Relaxed surfaces of Si3As2Be (P-4m2)

Miller indices refer to the conventional cell with roughly a = 3.8 Å, c = 16.0 Å. A slab's termination, or an adsorbate's site, needn't be the most stable one. Unless it was free, the lattice is the bulk crystal's, which may come from another functional.

A (001) slab (8 As, 4 Be and 12 Si atoms), relaxed in r2SCAN with the first 10 atoms held:
24
Lattice="5.3777 0 0 0 5.3777 0 0 0 29.9391" pbc="T T F"
Be 2.689 0 12.229
Be 0 2.689 12.229
As 4.033 1.344 13.437
As 1.344 4.033 13.437
Si 0 0 14.879
Si 2.689 2.689 14.879
Si 1.344 1.344 16.241
Si 4.033 4.033 16.241
Si 2.689 0 17.614
Si 0 2.689 17.614
Be 2.689 0 8.011
As 4.162 1.473 8.085
As 1.216 3.904 8.085
Si 0 0 9.571
Si 2.689 2.689 9.571
As 1.344 1.344 11.021
As 4.033 4.033 11.021
Si 4.035 1.346 18.986
Si 1.343 4.032 18.986
Si 0 0 20.361
Si 2.689 2.689 20.361
As 1.474 1.215 21.855
Be 0 2.689 21.905
As 3.904 4.162 21.855

A (116) slab (24 As, 12 Be and 36 Si atoms), relaxed in r2SCAN:
72
Lattice="5.3777 0 0 0 22.7634 0 0 0 23.5953" pbc="T T F"
Si 3.887 5.698 6.691
Si 3.971 9.552 6.759
As 3.949 1.801 6.89
As 4.062 13.34 6.929
As 3.983 17.034 6.952
As 4.005 20.873 6.954
Si 5.048 7.611 7.43
Si 5.001 3.817 7.463
Si 5.145 11.444 7.509
Be 5.121 15.18 7.531
Be 5.088 22.717 7.522
Si 5.073 18.995 7.597
Si 2.782 5.651 8.817
Si 2.828 9.485 8.836
Si 2.718 1.811 8.919
Si 1.415 3.746 8.92
Si 1.456 7.589 8.885
Be 2.836 13.279 8.894
As 1.449 15.065 8.901
Be 2.789 20.795 8.93
As 1.418 22.59 8.885
As 1.512 11.467 9.035
Si 2.774 17.018 8.987
As 1.458 18.994 9.114
As 4.132 13.192 10.748
Si 4.092 1.83 10.824
Si 0.041 3.772 10.85
Si 4.078 5.693 10.787
Si 0.072 7.599 10.819
Be 0.091 11.375 10.836
As 4.089 20.716 10.791
As 4.109 9.563 10.87
Si 0.113 15.133 10.882
Be 0.062 18.913 10.928
Si 0.068 22.67 10.871
As 4.121 17.084 10.959
As 1.432 11.292 12.637
Si 2.73 1.84 12.745
Si 2.757 5.706 12.725
Be 2.751 9.463 12.668
Si 2.802 13.243 12.713
As 1.42 18.813 12.725
Si 1.403 3.783 12.771
As 1.4 7.659 12.804
As 1.443 15.184 12.847
Be 2.78 17.001 12.759
Si 2.761 20.777 12.776
Si 1.389 22.683 12.808
As 4.146 9.382 14.481
Si 0.085 11.358 14.608
As 4.201 16.909 14.56
Si 4.104 1.866 14.675
Si 0.029 3.802 14.676
As 4.107 5.785 14.71
Be 0.1 7.581 14.665
As 4.138 13.311 14.694
Be 0.147 15.096 14.701
Si 4.145 20.787 14.71
Si 0.14 18.891 14.76
Si 0.093 22.724 14.779
Si 2.385 9.381 15.998
Si 2.312 1.795 16.132
Be 2.4 5.659 16.073
Be 2.432 13.196 16.064
Si 2.457 16.932 16.086
Si 2.359 20.765 16.166
As 1.316 7.503 16.642
As 1.294 11.342 16.643
As 1.26 3.812 16.705
As 1.373 15.036 16.666
Si 1.282 18.824 16.837
Si 1.199 22.677 16.904

A (001) slab (8 As, 4 Be and 12 Si atoms), relaxed in r2SCAN with the first 8 atoms held:
24
Lattice="3.8026 0 0 0 7.6052 0 0 0 28.7318" pbc="T T F"
Be 1.901 1.901 12.229
Be 1.901 5.704 12.229
As 0 1.901 13.437
As 0 5.704 13.437
Si 0 0 14.879
Si 0 3.803 14.879
Si 1.901 0 16.241
Si 1.901 3.803 16.241
Be 1.901 1.046 7.678
Be 1.901 6.558 7.678
As 0 1.976 8.137
As 0 5.63 8.14
Si 0 0.002 9.523
Si 0 3.802 9.623
As 1.901 0 11.004
As 1.901 3.803 11.042
Si 1.901 1.901 17.54
Si 1.901 5.704 17.692
Si 0 1.902 18.845
Si 0 5.704 19.129
Si 0 0.154 20.35
Si 0 3.65 20.35
As 1.901 0.621 21.786
As 1.901 3.185 21.786

A (100) slab (12 As, 6 Be and 18 Si atoms), relaxed in r2SCAN with the first 12 atoms held:
36
Lattice="3.8026 0 0 0 16.0591 0 0 0 23.3865" pbc="T T F"
Be 1.901 2.645 10.743
As 0 3.852 10.743
Si 1.901 8.03 10.743
Si 0 9.403 10.743
Be 1.901 13.414 10.743
As 0 14.627 10.743
Si 0 0 12.644
As 1.901 1.433 12.644
Si 0 5.294 12.644
Si 1.901 6.656 12.644
Si 0 10.765 12.644
As 1.901 12.207 12.644
Si 0 9.5 6.79
As 0 3.94 6.854
As 0 14.722 6.884
Be 1.901 2.99 7.356
Be 1.901 13.788 7.365
Si 1.901 8.367 7.464
Si 0 5.208 8.789
Si 0 10.749 8.777
Si 0 16.02 8.788
As 1.901 1.39 8.872
Si 1.901 6.552 8.858
As 1.901 12.174 8.867
Si 0 9.36 14.537
As 0 14.611 14.544
Be 1.901 2.639 14.551
As 0 3.836 14.553
Si 1.901 7.978 14.625
Be 1.901 13.391 14.581
Si 0 5.753 15.894
Si 0 0.367 15.977
Si 0 11.104 16.041
As 1.901 1.501 16.692
Si 1.901 6.809 16.701
As 1.901 12.29 16.704

A (103) slab (16 As, 8 Be and 24 Si atoms), relaxed in r2SCAN with the first 24 atoms held:
48
Lattice="3.8026 0 0 0 19.6986 0 0 0 24.0837" pbc="T T F"
Si 0 2.114 10.04
Si 1.901 5.445 10.074
Si 0 8.776 10.109
Be 1.901 12.037 10.093
Si 0 15.294 10.074
Be 1.901 18.551 10.056
Si 1.901 3.224 10.829
As 0 13.025 10.795
As 0 19.536 10.755
Si 0 6.565 10.87
As 1.901 9.952 10.944
As 1.901 16.462 10.904
Si 0 19.61 13.14
Si 1.901 3.243 13.174
Si 0 6.574 13.209
Be 1.901 9.835 13.193
Si 0 13.092 13.174
Be 1.901 16.349 13.156
Si 1.901 1.022 13.929
As 0 10.823 13.895
As 0 17.334 13.855
Si 0 4.363 13.97
As 1.901 7.75 14.044
As 1.901 14.26 14.004
Si 0 4.278 6.719
Si 0 10.999 6.771
Si 0 17.495 6.775
Be 1.901 1.001 7.448
Si 1.901 7.536 7.484
Be 1.901 14.186 7.484
As 0 2.072 7.644
Si 1.901 5.25 7.669
Si 0 8.815 7.725
As 0 15.268 7.682
As 1.901 12.028 7.798
As 1.901 18.548 7.771
Si 0 17.307 16.242
Si 0 4.408 16.337
Si 0 10.862 16.273
Si 1.901 0.799 16.358
Be 1.901 7.464 16.395
Be 1.901 13.924 16.362
Si 0 2.092 16.56
As 0 8.524 16.612
As 0 14.99 16.616
Si 1.901 18.304 17.167
As 1.901 11.862 17.285
As 1.901 5.405 17.355
